Relaxed structures from a DFT study of La on Al's site in InAl7N8 (Cm)

They can include metastable forms and reference structures, such as a clean host or a free molecule. Learned potentials proposed many of the starting structures, and made any amorphous part.

A periodic cell (Al27In4LaN32, charge +2), relaxed in r2SCAN:
64
Lattice="-5.0701 6.3149 5.4776 5.0701 6.3149 -5.4776 -5.1002 6.3149 -5.4806" pbc="T T T"
Al -0.031 10.883 -8.197
N -0.773 9.389 -7.429
Al -2.652 9.443 -7.323
Al -2.738 15.858 -7.271
Al -2.678 12.507 -7.24
N -0.776 12.189 -7.043
N -2.976 6.338 -5.477
Al -0.034 6.32 -5.466
N 1.9 6.305 -5.468
N -3.174 9.472 -5.466
In -0.04 9.496 -5.499
N 2.059 9.508 -5.494
N -3.044 12.615 -5.419
Al -5.126 15.804 -5.411
N -3.192 15.803 -5.42
Al -0.033 12.536 -5.308
Al -2.468 7.907 -4.56
Al 2.424 7.909 -4.595
N -0.594 7.784 -4.472
N -5.763 10.929 -4.463
Al -2.581 11.03 -4.499
Al -2.572 14.214 -4.523
N -5.776 14.34 -4.458
N -0.715 11.097 -4.384
N -5.759 17.304 -4.445
Al -0.038 4.749 -2.755
N -3.205 4.747 -2.713
N 1.853 4.707 -2.74
N -2.935 7.947 -2.729
Al -0.004 7.893 -2.715
N 1.988 7.857 -2.692
N -3.197 11.033 -2.697
Al -5.091 11.139 -2.736
Al -0.026 11.072 -2.691
Al -5.097 14.207 -2.733
N -3.193 14.237 -2.718
La -5.264 7.743 -2.62
N -0.657 6.318 -1.954
N -0.743 12.647 -1.982
N -0.609 3.18 -1.876
N -5.916 9.744 -1.862
Al -2.518 3.165 -1.837
Al -2.533 6.296 -1.812
Al -2.427 9.513 -1.808
N -0.514 9.487 -1.775
Al -2.621 12.641 -1.831
Al -7.597 12.651 -1.842
N -5.682 12.671 -1.82
Al -0.008 3.231 -0.067
N -3.166 6.32 0.015
In -0.044 6.338 0.026
In -5.055 9.513 0.048
N -2.958 9.483 0
N -0.76 1.756 0.744
Al -7.636 11.073 0.949
Al -2.542 11.064 0.95
Al -2.551 4.734 0.959
N -5.756 7.775 0.96
Al -2.551 7.907 0.957
N -5.766 11.192 0.998
Al -5.114 7.889 2.731
N -3.211 7.872 2.746
N -3.206 4.792 2.752
In -5.04 6.309 5.409

A periodic cell (Al27In4LaN32, charge -2), relaxed in r2SCAN:
64
Lattice="-5.0701 6.3149 5.4776 5.0701 6.3149 -5.4776 -5.1002 6.3149 -5.4806" pbc="T T T"
Al -0.05 10.995 -8.209
N -0.757 9.429 -7.489
Al -2.626 9.457 -7.325
Al -2.717 15.872 -7.252
Al -2.581 12.561 -7.23
N -0.723 12.323 -7.091
N -3.167 9.484 -5.461
In -0.142 9.537 -5.516
N 1.934 9.564 -5.528
In -4.931 6.456 -5.415
In -5.106 12.64 -5.422
N -3.019 12.631 -5.401
Al -0.043 12.566 -5.375
N -3.197 15.794 -5.391
Al -5.121 15.862 -5.405
Al -2.542 7.791 -4.563
Al 2.246 7.913 -4.598
N -0.576 7.827 -4.456
N -5.761 10.909 -4.473
Al -2.572 11.045 -4.488
Al -2.541 14.214 -4.509
N -5.761 14.369 -4.495
N -5.8 17.319 -4.467
N -0.717 11.161 -4.368
La -5.175 7.928 -2.79
Al -5.057 14.264 -2.777
N -3.182 4.747 -2.723
Al 0.022 4.734 -2.693
N 1.895 4.733 -2.704
N -2.784 7.926 -2.67
Al -0.064 7.889 -2.687
N -3.187 11.015 -2.687
Al -5.096 11.124 -2.728
Al -0.023 11.112 -2.669
N -3.155 14.251 -2.711
N 1.905 7.875 -2.646
N -5.596 12.719 -1.984
N -0.598 3.167 -1.858
N -0.636 6.274 -1.908
Al -7.498 12.625 -1.925
N -0.732 12.635 -1.894
Al -2.518 3.181 -1.815
Al -2.507 6.301 -1.809
Al -2.394 9.499 -1.797
N -0.496 9.525 -1.759
N -5.969 9.843 -1.772
Al -2.626 12.642 -1.769
N -7.451 12.532 -0.118
Al -0.066 3.136 -0.047
N -3.143 6.328 0.03
In -5.044 9.48 0.032
N -2.944 9.491 0.006
Al -5.368 12.595 -0.017
N -3.315 12.595 0.005
N -1.068 1.814 0.701
Al -2.559 4.711 0.942
Al -2.532 7.918 0.947
Al -2.571 11.106 0.945
N -5.733 7.765 1.009
Al -7.544 11.039 0.958
N -5.681 11.096 1.107
N -3.212 4.791 2.721
N -3.19 7.876 2.741
Al -5.109 7.857 2.78

A periodic cell (Al27In4LaN32, charge -2, atomic moments summing to 1.1 μB), relaxed in r2SCAN:
64
Lattice="-5.0701 6.3149 5.4776 5.0701 6.3149 -5.4776 -5.1002 6.3149 -5.4806" pbc="T T T"
Al -0.028 10.986 -8.19
N -0.754 9.426 -7.476
Al -2.623 9.457 -7.33
Al -2.748 15.864 -7.268
Al -2.581 12.554 -7.247
N -0.734 12.311 -7.11
N -3.164 9.466 -5.463
In -0.108 9.543 -5.51
N 1.975 9.546 -5.512
In -4.944 6.391 -5.424
N -3.034 12.626 -5.421
Al -0.038 12.656 -5.399
Al -5.141 15.828 -5.407
N -3.219 15.767 -5.401
Al 2.351 7.914 -4.617
Al -2.499 7.823 -4.544
N -0.587 7.777 -4.517
N -5.75 10.923 -4.475
Al -2.567 11.051 -4.5
Al -2.577 14.201 -4.491
N -5.752 14.334 -4.467
N -5.741 17.313 -4.451
N -0.71 11.177 -4.402
Al 0.013 4.725 -2.775
La -5.156 7.932 -2.76
N -3.163 4.735 -2.729
N 1.891 4.726 -2.723
N -2.751 7.929 -2.682
Al -0.061 7.877 -2.731
N 1.92 7.867 -2.698
N -3.191 11.023 -2.689
Al -5.116 11.129 -2.72
Al -0.026 11.108 -2.701
Al -5.079 14.241 -2.74
N -3.186 14.236 -2.681
N -0.623 6.262 -1.961
N -0.59 3.192 -1.874
Al -7.545 12.61 -1.897
N -0.706 12.618 -1.882
N -5.642 12.707 -1.885
Al -2.507 3.173 -1.817
Al -2.495 6.299 -1.816
Al -2.391 9.499 -1.782
N -0.478 9.51 -1.786
N -6.034 9.864 -1.827
Al -2.59 12.635 -1.787
Al -0.045 3.183 -0.064
N -7.831 12.544 -0.083
N -3.106 6.314 0.029
In -0.017 6.322 0.016
In -5.009 9.347 -0.049
N -2.84 9.524 0.037
Al -5.166 12.577 -0.015
N -3.23 12.597 0.009
N -0.956 1.777 0.604
Al -2.548 4.72 0.947
Al -2.53 7.915 0.946
Al -7.551 11.003 0.93
N -5.684 11.084 0.989
Al -2.516 11.095 0.961
N -5.815 7.744 1.116
N -3.23 4.796 2.71
Al -5.115 7.861 2.799
N -3.192 7.871 2.753

A periodic cell (Al27In4LaN32, charge -4), relaxed in r2SCAN:
64
Lattice="-5.0701 6.3149 5.4776 5.0701 6.3149 -5.4776 -5.1002 6.3149 -5.4806" pbc="T T T"
Al 0.016 11.019 -8.166
N -0.74 9.441 -7.506
Al -2.607 9.464 -7.345
Al -2.566 12.564 -7.224
Al -2.799 15.861 -7.243
N -0.706 12.339 -7.074
N -3.102 9.514 -5.479
In -0.164 9.556 -5.511
N 1.913 9.568 -5.517
In -4.875 6.545 -5.446
N -3.046 12.633 -5.416
N -3.293 15.771 -5.388
Al -2.532 7.773 -4.59
Al 2.226 7.913 -4.601
N -0.552 7.789 -4.505
N -5.731 10.883 -4.486
Al -2.551 11.077 -4.496
Al -2.619 14.217 -4.482
N -5.723 14.299 -4.458
N -0.699 11.205 -4.399
N -5.658 17.491 -4.402
Al 0.052 4.682 -2.76
La -5.156 7.942 -2.793
Al -5.06 14.243 -2.753
N -3.125 4.72 -2.721
N 1.929 4.74 -2.713
N 1.887 7.848 -2.659
N -2.739 7.898 -2.703
Al -0.067 7.866 -2.725
N -3.195 11.01 -2.699
Al -5.124 11.092 -2.722
Al -0.034 11.115 -2.697
N -3.186 14.247 -2.655
N -0.612 6.231 -1.972
N -5.6 12.696 -1.968
Al -7.501 12.599 -1.912
N -0.742 12.601 -1.86
Al -2.497 3.163 -1.784
N -0.575 3.165 -1.837
Al -2.479 6.285 -1.822
Al -2.393 9.481 -1.794
N -0.456 9.507 -1.843
N -6.09 9.853 -1.829
Al -2.628 12.627 -1.76
In -4.897 9.239 -0.103
N -7.428 12.465 -0.09
Al -0.023 3.1 -0.039
N -3.058 6.292 0.031
In -0.025 6.295 0.017
N -2.413 9.609 0.048
Al -5.351 12.509 -0.02
N -3.307 12.592 0.011
Al -5.08 6.384 0.11
Al -0.244 9.579 0.086
N -1.105 1.821 0.678
Al -2.525 7.947 0.91
Al -7.488 10.928 0.923
Al -2.535 4.694 0.954
N -5.601 10.93 1.016
Al -2.453 11.181 0.968
N -5.887 7.713 1.159
N -3.241 4.81 2.708
N -3.186 7.873 2.743
Al -5.128 7.84 2.808

A periodic cell (Al27In4LaN32, charge -3, atomic moments summing to 0.6 μB), relaxed in r2SCAN:
64
Lattice="-5.0701 6.3149 5.4776 5.0701 6.3149 -5.4776 -5.1002 6.3149 -5.4806" pbc="T T T"
Al -0.039 11.001 -8.204
N -0.759 9.436 -7.493
Al -2.625 9.465 -7.324
Al -2.744 15.873 -7.259
Al -2.585 12.566 -7.229
N -0.734 12.317 -7.1
N -3.148 9.498 -5.46
In -0.156 9.562 -5.512
N 1.919 9.576 -5.52
In -4.92 6.488 -5.405
In -5.122 12.642 -5.447
N -3.037 12.643 -5.404
N -3.218 15.785 -5.392
Al -5.145 15.878 -5.406
Al -2.537 7.786 -4.572
Al 2.23 7.918 -4.598
N -0.562 7.82 -4.478
N -5.754 10.915 -4.486
Al -2.563 11.067 -4.49
Al -2.569 14.216 -4.48
N -5.746 14.368 -4.49
N -5.769 17.358 -4.458
N -0.71 11.202 -4.387
La -5.162 7.924 -2.794
Al -5.065 14.266 -2.767
N -3.168 4.744 -2.727
Al 0.026 4.707 -2.729
N 1.899 4.738 -2.701
N -2.759 7.925 -2.682
Al -0.08 7.887 -2.702
N -3.191 11.018 -2.689
Al -5.106 11.125 -2.739
Al -0.039 11.128 -2.679
N -3.179 14.259 -2.68
N 1.886 7.872 -2.649
N -5.6 12.719 -1.987
N -0.632 6.256 -1.944
Al -7.501 12.614 -1.911
N -0.747 12.623 -1.859
Al -2.515 3.183 -1.797
N -0.595 3.174 -1.835
Al -2.502 6.303 -1.811
Al -2.398 9.498 -1.785
N -0.491 9.529 -1.775
N -6.026 9.874 -1.825
Al -2.635 12.644 -1.758
In -5 9.326 -0.055
N -7.419 12.509 -0.099
Al -0.059 3.13 -0.033
N -3.103 6.325 0.04
N -2.844 9.533 0.036
Al -5.365 12.554 -0.019
N -3.32 12.597 0.011
Al -5.105 6.35 0.086
N -1.092 1.819 0.686
Al -2.522 7.931 0.95
Al -7.503 10.996 0.945
Al -2.556 4.714 0.951
Al -2.554 11.126 0.955
N -5.809 7.74 1.134
N -5.635 10.999 1.053
N -3.237 4.805 2.72
Al -5.119 7.852 2.827
N -3.19 7.877 2.755

A periodic cell (Al27In4LaN32, charge -1, atomic moments summing to 0.6 μB), relaxed in r2SCAN:
64
Lattice="-5.0701 6.3149 5.4776 5.0701 6.3149 -5.4776 -5.1002 6.3149 -5.4806" pbc="T T T"
Al -0.043 11.012 -8.222
N -0.751 9.442 -7.475
Al -2.623 9.462 -7.331
Al -2.732 15.872 -7.26
Al -2.584 12.557 -7.247
N -0.738 12.322 -7.089
Al -0.056 6.319 -5.478
N -3.171 9.462 -5.457
In -0.067 9.546 -5.526
N 2.019 9.534 -5.506
In -5.02 6.323 -5.401
In -5.105 12.636 -5.438
N -3.018 12.625 -5.415
Al -0.063 12.567 -5.37
Al -5.121 15.792 -5.409
N -3.202 15.793 -5.393
Al -2.439 7.871 -4.556
Al 2.403 7.918 -4.597
N -0.563 7.808 -4.501
N -5.762 10.923 -4.452
Al -2.58 11.041 -4.492
Al -2.557 14.209 -4.509
N -5.782 14.328 -4.468
N -5.811 17.221 -4.474
N -0.722 11.141 -4.375
N -3.172 4.734 -2.715
N 1.874 4.729 -2.725
Al -0.006 4.758 -2.736
La -5.125 7.94 -2.703
N -2.776 7.93 -2.71
Al -0.031 7.886 -2.716
N 1.946 7.881 -2.69
N -3.202 11.024 -2.685
Al -5.123 11.141 -2.701
Al -0.023 11.101 -2.679
Al -5.088 14.249 -2.743
N -3.176 14.232 -2.705
N -0.595 3.188 -1.88
N -0.632 6.293 -1.928
Al -7.568 12.642 -1.872
N -0.711 12.636 -1.904
N -5.656 12.718 -1.851
Al -2.511 3.172 -1.829
Al -2.502 6.296 -1.821
Al -2.397 9.504 -1.798
N -0.494 9.503 -1.77
N -5.995 9.845 -1.774
Al -2.594 12.636 -1.802
Al -0.044 3.197 -0.06
N -7.93 12.623 -0.057
N -3.158 6.32 0.015
N -2.98 9.473 -0.004
N -3.204 12.604 0.011
In -5.089 9.504 0.05
N -0.871 1.774 0.68
Al -2.556 7.903 0.946
Al -2.559 11.055 0.949
Al -2.552 4.731 0.951
N -5.749 7.772 1.018
Al -7.607 11.072 0.953
N -5.739 11.202 1.037
N -3.218 4.804 2.729
N -3.196 7.882 2.747
Al -5.106 7.869 2.774

A periodic cell (Al27In4LaN32, charge +1, atomic moments summing to 0.8 μB), relaxed in r2SCAN:
64
Lattice="-5.0701 6.3149 5.4776 5.0701 6.3149 -5.4776 -5.1002 6.3149 -5.4806" pbc="T T T"
Al -0.038 10.908 -8.19
N -0.772 9.396 -7.444
Al -2.645 9.444 -7.322
Al -2.751 15.864 -7.262
Al -2.641 12.522 -7.244
N -0.75 12.229 -7.066
N -2.974 6.333 -5.475
Al -0.041 6.32 -5.464
N -3.18 9.464 -5.461
In -0.046 9.502 -5.509
N 2.046 9.511 -5.498
In -5.126 12.639 -5.446
N -3.033 12.617 -5.421
Al -5.13 15.796 -5.406
N -3.202 15.799 -5.409
Al -0.04 12.54 -5.333
Al 2.426 7.904 -4.61
N -0.587 7.79 -4.478
Al -2.459 7.899 -4.545
N -5.766 10.916 -4.457
Al -2.582 11.032 -4.502
Al -2.568 14.209 -4.523
N -5.78 14.329 -4.46
N -0.719 11.105 -4.394
N -5.761 17.292 -4.449
N -3.202 4.743 -2.712
N 1.863 4.711 -2.736
Al -0.025 4.752 -2.746
N -2.888 7.921 -2.716
Al -0.008 7.88 -2.713
N 1.984 7.866 -2.699
N -3.209 11.018 -2.696
Al -5.11 11.141 -2.721
Al -0.031 11.073 -2.703
Al -5.102 14.215 -2.733
N -3.195 14.23 -2.718
La -5.229 7.843 -2.646
N -0.749 12.636 -1.989
N -0.609 3.178 -1.884
N -0.642 6.301 -1.939
Al -2.52 3.165 -1.836
Al -2.514 6.297 -1.816
Al -2.42 9.494 -1.811
N -0.506 9.488 -1.774
N -5.961 9.799 -1.806
Al -7.6 12.649 -1.84
Al -2.624 12.63 -1.833
N -5.686 12.684 -1.82
Al -0.025 3.206 -0.067
N -3.161 6.317 0.017
N -2.96 9.476 0
N -3.181 12.606 0.006
In -5.06 9.523 0.065
N -0.787 1.726 0.701
Al -2.553 4.729 0.957
N -5.752 7.776 0.965
Al -2.553 7.897 0.957
Al -7.634 11.07 0.957
Al -2.541 11.06 0.952
N -5.766 11.2 1.016
N -3.217 4.796 2.748
Al -5.118 7.88 2.733
N -3.214 7.872 2.749
In -5.045 6.298 5.405

A periodic cell (Al55In8LaN64), relaxed in r2SCAN:
128
Lattice="-10.1702 -6.3149 -0.003 10.1702 -6.3149 0.003 0.0301 -6.3149 10.9582" pbc="T T T"
Al -0.024 -9.478 0.04
N 1.92 -9.481 0.022
In -10.148 -6.316 0.005
N -8.034 -6.316 0.006
Al -5.081 -6.315 0.027
N -3.139 -6.315 0.023
Al 5.042 -6.315 0.037
N 7.011 -6.315 0.039
Al -0.024 -3.152 0.04
N 1.92 -3.149 0.022
Al -2.544 -10.983 0.891
Al 2.591 -11.045 0.938
Al 7.626 -7.962 0.894
Al -7.579 -7.9 0.935
Al 2.518 -7.895 0.94
Al 2.518 -4.736 0.939
N -0.659 -10.95 1.04
N -0.654 -8.012 1.025
Al -2.537 -7.884 0.955
N -5.709 -7.783 0.999
N 4.377 -7.785 0.981
N -5.71 -4.847 0.999
N 4.377 -4.846 0.981
Al -2.537 -4.745 0.955
N -0.654 -4.617 1.025
N -0.66 -1.681 1.04
N -3.315 -10.762 2.573
N 6.855 -8.183 2.577
Al 0.119 -10.997 2.742
N 1.991 -10.99 2.733
N -8.18 -7.956 2.73
Al 5.02 -7.95 2.71
Al -10.052 -7.949 2.739
Al 5.019 -4.68 2.709
Al -5.102 -7.86 2.758
Al 0.004 -7.908 2.764
N 1.923 -7.906 2.771
N -3.179 -7.816 2.761
Al -5.103 -4.77 2.758
N -3.18 -4.813 2.761
Al 0.004 -4.722 2.764
N 1.923 -4.724 2.771
N -0.703 -9.489 3.518
N -5.824 -6.315 3.52
N 4.454 -6.315 3.502
N -0.703 -3.142 3.518
La -2.457 -12.632 3.606
Al 7.56 -9.559 3.621
Al -2.61 -9.385 3.618
Al 2.521 -6.315 3.648
N -0.123 -12.63 3.695
Al 2.43 -12.63 3.658
Al -7.56 -9.477 3.666
N -5.67 -9.45 3.687
Al 2.61 -9.468 3.669
N 4.5 -9.494 3.689
Al -2.484 -6.315 3.663
N -0.561 -6.315 3.673
In 0.015 -15.782 5.481
N -8.044 -9.464 5.491
Al -5.079 -9.474 5.518
N -3.12 -9.482 5.497
In 0.016 -9.477 5.481
N 2.127 -9.48 5.493
Al 5.09 -9.469 5.521
N 7.049 -9.463 5.501
In -5.076 -6.314 5.463
N -2.954 -6.315 5.489
Al 0.009 -6.314 5.517
N 1.968 -6.314 5.504
In 5.042 -6.314 5.522
Al 0.132 -12.63 5.577
N 2.041 -12.629 5.567
N -3.058 -12.63 5.794
Al 7.654 -11.059 6.438
Al -7.613 -11.037 6.441
Al -2.516 -7.885 6.435
Al 2.557 -7.907 6.444
Al -2.52 -14.226 6.519
Al 2.605 -14.221 6.457
N -0.631 -14.086 6.496
N -0.631 -11.173 6.496
Al -2.519 -11.033 6.519
Al 2.605 -11.037 6.457
N -5.744 -10.915 6.509
N 4.476 -10.931 6.504
N -5.694 -8.012 6.501
N 4.426 -8.028 6.512
N -0.634 -7.777 6.496
N -0.635 -4.852 6.496
Al 0.023 -14.192 8.243
N -8.244 -11.072 8.246
Al 0.023 -11.067 8.243
Al -5.074 -11.024 8.244
Al 5.105 -11.031 8.245
N 7.022 -11.036 8.247
Al -5.065 -7.912 8.242
N -3.149 -7.909 8.244
Al 0.016 -7.871 8.24
N 1.927 -7.873 8.249
Al 5.096 -7.92 8.247
Al 0.016 -4.758 8.24
N -3.163 -14.25 8.29
N 1.933 -14.193 8.25
N 1.933 -11.066 8.251
N -3.163 -11.009 8.289
N -0.691 -12.629 8.995
N -5.779 -9.468 9.007
N 4.391 -9.476 9.01
N -0.687 -6.315 9.014
Al -2.459 -15.788 9.123
N -0.542 -15.792 9.142
Al 2.506 -15.788 9.137
Al -7.55 -12.63 9.131
N -5.629 -12.629 9.139
Al -2.582 -12.63 9.135
Al 2.611 -12.63 9.136
N 4.533 -12.629 9.143
Al 7.595 -12.63 9.135
Al -2.459 -9.472 9.123
N -0.542 -9.467 9.142
Al 2.506 -9.472 9.137
N -2.919 -15.748 10.916
N -2.919 -9.511 10.916
In -5.026 -15.796 10.951
In 0.014 -12.63 10.956
N 2.119 -12.631 10.957
In -5.026 -9.465 10.951

A periodic cell (Al55In8LaN64, charge +1, atomic moments summing to 0.7 μB), relaxed in r2SCAN:
128
Lattice="-10.1702 -6.3149 -0.003 10.1702 -6.3149 0.003 0.0301 -6.3149 10.9582" pbc="T T T"
Al -0.024 -9.478 0.039
N 1.918 -9.485 0.029
In -10.147 -6.319 -0.001
N -8.039 -6.314 0.007
Al -5.086 -6.311 0.028
N -3.142 -6.307 0.023
Al 5.035 -6.313 0.031
N 7.006 -6.31 0.038
Al -0.027 -3.152 0.036
N 1.914 -3.145 0.021
Al -2.547 -10.981 0.844
Al 2.588 -11.05 0.938
Al -7.589 -7.897 0.935
Al -2.539 -7.874 0.945
Al 2.523 -7.896 0.941
Al 7.626 -7.947 0.903
Al 2.506 -4.735 0.929
N -0.672 -10.956 1.044
N -0.659 -8.017 1.026
N -5.719 -7.779 1
N 4.388 -7.781 0.989
N -5.714 -4.845 1.005
N 4.365 -4.841 0.968
Al -2.534 -4.739 0.953
N -0.651 -4.618 1.024
N -0.662 -1.679 1.04
N -3.358 -10.712 2.527
N 6.891 -8.096 2.621
Al 0.119 -10.981 2.733
N 1.981 -11.007 2.748
N -8.193 -7.937 2.741
Al 5.033 -7.934 2.716
Al 4.963 -4.667 2.699
Al 0.105 -1.653 2.739
Al -5.106 -7.853 2.752
Al 0.003 -7.907 2.76
N 1.922 -7.911 2.772
N -3.182 -7.809 2.753
Al -5.092 -4.76 2.757
N -3.173 -4.789 2.761
Al 0.005 -4.726 2.761
N 1.926 -4.721 2.768
N -0.714 -9.496 3.521
N -5.802 -6.307 3.524
N 4.451 -6.302 3.502
N -0.698 -3.15 3.524
La -2.458 -12.488 3.61
Al 7.571 -9.532 3.634
Al -2.606 -9.348 3.634
Al 2.511 -6.315 3.648
N -0.159 -12.643 3.715
Al 2.475 -12.632 3.665
Al -7.572 -9.471 3.67
Al 2.618 -9.466 3.672
N 4.51 -9.485 3.683
N -5.679 -9.438 3.682
Al -2.479 -6.298 3.664
N -0.558 -6.318 3.671
In -10.149 -9.478 5.484
N -8.039 -9.468 5.494
Al -5.085 -9.472 5.514
N -3.123 -9.491 5.491
In 0.025 -9.479 5.484
N 2.133 -9.482 5.493
Al 5.099 -9.477 5.519
N 7.054 -9.47 5.505
In -5.066 -6.317 5.472
N -2.948 -6.321 5.487
Al 0.011 -6.319 5.518
N 1.972 -6.317 5.503
In 5.041 -6.321 5.511
Al 0.14 -12.64 5.606
N 2.039 -12.633 5.559
N -3.037 -12.641 5.789
Al 7.658 -11.066 6.44
Al -7.611 -11.043 6.443
Al -2.512 -7.886 6.439
Al 2.56 -7.907 6.444
Al -2.515 -14.251 6.522
Al 2.606 -14.227 6.461
N -0.631 -14.095 6.499
N -0.633 -11.177 6.493
Al -2.514 -11.023 6.533
Al 2.608 -11.039 6.459
N -5.73 -10.922 6.502
N 4.477 -10.934 6.501
N -5.695 -8.015 6.5
N 4.437 -8.029 6.504
N -0.632 -7.784 6.495
N -0.632 -4.859 6.498
N -8.242 -11.075 8.244
Al 0.021 -11.07 8.249
N 1.93 -11.068 8.248
Al -5.077 -11.027 8.248
Al 5.104 -11.034 8.244
N 7.021 -11.038 8.246
Al -5.067 -7.914 8.242
N -3.151 -7.912 8.242
Al 0.015 -7.875 8.241
N 1.926 -7.873 8.245
Al 5.094 -7.919 8.247
Al 0.017 -4.762 8.241
N -3.166 -14.248 8.285
Al 0.023 -14.197 8.25
N 1.931 -14.198 8.25
N -3.166 -11.012 8.29
N -0.694 -12.633 8.995
N -5.782 -9.47 9.005
N 4.386 -9.477 9
N -0.69 -6.318 9.013
Al -2.463 -15.789 9.115
N -0.546 -15.796 9.146
Al 2.503 -15.792 9.139
Al -7.552 -12.632 9.131
N -5.631 -12.631 9.139
Al -2.582 -12.632 9.138
Al 2.608 -12.632 9.135
N 4.531 -12.632 9.139
Al 7.593 -12.633 9.13
Al -2.463 -9.468 9.131
N -0.547 -9.471 9.142
Al 2.502 -9.471 9.134
N -2.932 -15.737 10.909
In -5.034 -9.465 10.949
N -2.925 -9.499 10.929
In 5.127 -9.472 10.945
In 0.013 -12.633 10.955
N 2.117 -12.636 10.957

A periodic cell (Al27In4LaN32, charge +1, net moment 1 μB), relaxed in HSE06:
64
Lattice="-5.0701 6.3149 5.4776 5.0701 6.3149 -5.4776 -5.1002 6.3149 -5.4806" pbc="T T T"
Al 0.067 10.99 -8.221
N -0.738 9.482 -7.447
La -2.542 12.776 -7.407
Al -2.636 9.411 -7.333
N -0.236 12.611 -7.269
Al -0.037 6.304 -5.456
N -3.174 9.473 -5.466
In -0.013 9.489 -5.504
N 2.091 9.54 -5.531
N -3.166 15.755 -5.474
N 1.923 6.314 -5.425
Al -5.114 9.463 -5.446
Al -5.126 15.78 -5.44
N -3.064 12.612 -5.219
Al 2.549 7.968 -4.694
Al -2.557 7.886 -4.587
N -0.702 7.788 -4.542
N -5.754 10.905 -4.451
Al -2.555 11.018 -4.454
N -0.663 11.156 -4.465
N -5.745 14.326 -4.456
N -5.753 17.256 -4.455
N -5.762 7.978 -4.444
Al -2.548 14.207 -4.435
N 1.68 8.314 -2.992
N 1.794 4.519 -2.856
N -3.11 4.689 -2.762
Al -0.072 4.684 -2.768
N -3.09 7.928 -2.757
Al -0.215 7.946 -2.78
Al -4.97 7.93 -2.745
Al -5.105 11.016 -2.716
N -3.204 11.007 -2.662
Al -0.032 11.085 -2.72
Al -5.105 14.223 -2.715
N -3.197 14.236 -2.66
N -0.647 6.314 -1.978
N -5.816 9.42 -1.959
N -0.738 12.629 -1.95
N -0.593 3.123 -1.802
Al -2.486 3.16 -1.847
Al -2.627 6.301 -1.836
Al -2.502 9.478 -1.818
N -0.608 9.509 -1.801
Al -7.683 9.625 -1.813
Al -7.581 12.644 -1.829
N -5.664 12.615 -1.824
Al -2.622 12.62 -1.823
In -0.051 6.298 0.033
In -5.068 9.443 -0.004
N -2.973 9.418 -0.028
N -8.074 12.615 -0.014
In -0.003 12.613 -0.011
Al -4.991 6.302 0.087
N -3.065 6.313 0.051
Al -7.608 11.046 0.916
Al -2.539 10.972 0.901
Al -2.515 4.739 0.959
N -5.732 7.766 1.011
Al -2.514 7.891 0.969
N -5.75 11.144 0.96
N -3.184 4.808 2.753
N -3.175 7.832 2.761
Al -5.085 7.86 2.76

A periodic cell (Al27In4LaN32), relaxed in HSE06:
64
Lattice="-5.0701 6.3149 5.4776 5.0701 6.3149 -5.4776 -5.1002 6.3149 -5.4806" pbc="T T T"
Al 0.085 11.003 -8.217
N -0.749 9.507 -7.437
Al -2.653 9.396 -7.337
La -2.511 12.629 -7.348
N -0.171 12.63 -7.268
Al -2.653 15.865 -7.337
N -3.176 9.491 -5.466
In -0.009 9.492 -5.49
N 2.091 9.537 -5.515
N -3.176 15.769 -5.466
Al -0.036 6.315 -5.447
N 1.918 6.315 -5.422
Al -5.127 9.469 -5.438
Al -5.127 15.791 -5.438
N -3.104 12.63 -5.152
Al -2.55 7.897 -4.572
Al 2.513 7.977 -4.588
N -0.698 7.793 -4.527
N -0.669 11.171 -4.465
N -5.765 7.994 -4.443
N -5.759 10.914 -4.443
Al -2.567 11.035 -4.429
Al -2.567 14.225 -4.428
N -5.758 14.346 -4.443
N -5.765 17.266 -4.443
N 1.742 4.45 -2.903
N 1.742 8.182 -2.903
N -3.1 4.686 -2.762
Al -0.1 4.682 -2.775
N -3.1 7.945 -2.762
Al -0.101 7.949 -2.775
Al -4.985 7.943 -2.739
Al -5.112 11.023 -2.705
Al -0.024 11.083 -2.714
Al -5.112 14.238 -2.705
N -3.207 11.01 -2.643
N -3.207 14.251 -2.643
N -0.659 6.315 -1.98
N -5.819 9.439 -1.959
N -0.745 12.63 -1.951
N -0.603 3.12 -1.795
Al -2.49 3.161 -1.822
Al -2.641 6.315 -1.841
Al -2.491 9.47 -1.822
N -0.604 9.511 -1.795
Al -7.589 12.63 -1.82
N -5.668 12.63 -1.817
Al -2.63 12.63 -1.808
In -0.076 6.316 0.033
N -2.979 9.409 -0.038
In -5.079 9.454 -0.013
N -8.087 12.63 -0.004
In -0.021 12.63 -0.003
Al -4.977 6.315 0.09
N -3.055 6.315 0.064
Al -7.62 11.049 0.905
Al -2.557 10.968 0.889
Al -2.521 4.733 0.978
N -5.739 7.775 1.013
Al -2.521 7.898 0.978
N -5.768 11.153 0.951
N -3.183 4.812 2.769
N -3.183 7.819 2.769
Al -5.094 7.863 2.764
